Relaxed structures: In0.25Ga0.75As0.75Sb0.25/Al0.625Ga0.375As0.4375Sb0.5625 on InP(001)

Each layer is strained to the substrate's lattice, and an alloy is one quasirandom cell.

A superlattice of the two layers (Al17As27Ga27In4Sb21), relaxed in r2SCAN:
96
Lattice="8.3226 0 0 0 8.3226 0 0 0 35.4981" pbc="T T T"
Ga 4.219 8.228 0.581
Ga 4.116 4.243 0.692
Ga 0.024 4.183 0.805
Ga 8.236 8.306 0.778
As 6.193 4.189 2.07
As 6.148 8.289 2.117
As 2.109 4.2 2.173
Sb 2.148 8.292 2.166
Ga 6.117 2.114 3.437
Ga 6.142 6.2 3.527
Ga 2.199 2.179 3.572
Ga 2.175 6.149 3.678
Sb 8.28 2.049 4.928
As 4.198 2.2 4.981
As 4.202 6.103 5.068
Sb 8.275 6.285 5.071
In 4.237 0.025 6.454
Ga 8.204 0.063 6.599
Ga 4.194 4.107 6.564
In 8.321 4.107 6.742
Sb 2.006 0.081 8.092
As 6.282 0.105 8.098
As 2.224 4.058 8.117
As 6.115 4.059 8.105
Ga 6.222 2.1 9.566
In 6.23 6.231 9.555
Ga 2.103 2.152 9.668
In 2.094 6.152 9.685
As 4.203 2.089 11.011
As 8.282 2.133 11.008
As 4.211 6.23 11.189
As 8.274 6.202 11.187
Ga 4.252 0.044 12.41
Ga 8.216 0.045 12.418
Ga 4.202 4.116 12.473
Ga 8.278 4.124 12.533
As 2.115 4.128 13.826
Sb 2.091 0.031 13.851
As 6.212 0.031 13.892
As 6.203 4.131 13.927
Ga 2.172 6.136 15.245
Ga 6.157 2.079 15.329
Ga 2.156 2.185 15.322
Ga 6.147 6.244 15.263
Sb 0.022 6.213 16.734
As 4.136 6.225 16.723
Sb 0.017 2.111 16.828
As 4.137 2.102 16.768
Ga 4.079 8.316 18.105
Al 4.103 4.174 18.155
Al 0.14 8.288 18.323
Al 0.09 4.202 18.402
As 2.169 4.193 19.717
As 2.172 8.296 19.701
Sb 6.196 8.286 19.678
Sb 6.184 4.194 19.798
Al 2.14 2.079 21.045
Al 2.203 6.25 21.149
Al 6.221 2.033 21.271
Al 6.105 6.289 21.377
Sb 0.082 2.042 22.715
Sb 0.053 6.276 22.727
Sb 4.109 2.06 22.789
As 4.088 6.275 22.757
Ga 4.138 4.278 24.196
Al 0.011 4.154 24.267
Ga 4.057 8.219 24.288
Ga 0.121 0 24.366
Sb 2.111 4.19 25.813
Sb 6.203 4.202 25.815
As 2.118 8.279 25.806
Sb 6.222 8.291 25.805
Ga 2.181 1.976 27.211
Ga 6.119 2.076 27.347
Al 2.096 6.345 27.33
Al 6.242 6.255 27.474
Sb 0.045 2.063 28.751
As 4.092 2.056 28.759
As 0.067 6.274 28.755
As 4.109 6.272 28.768
Al 4.027 4.166 30.107
Ga 4.084 0.004 30.176
Al 0.151 4.285 30.197
Al 0.114 8.212 30.258
Sb 6.224 4.204 31.577
As 2.116 4.199 31.679
As 2.119 8.289 31.69
Sb 6.224 8.285 31.699
Al 2.074 2.081 33.015
Al 2.186 6.245 33.132
Al 6.265 2.129 33.16
Al 6.108 6.194 33.28
Sb 0.038 2.092 34.721
Sb 4.133 2.106 34.65
Sb 0.014 6.235 34.687
As 4.115 6.205 34.681
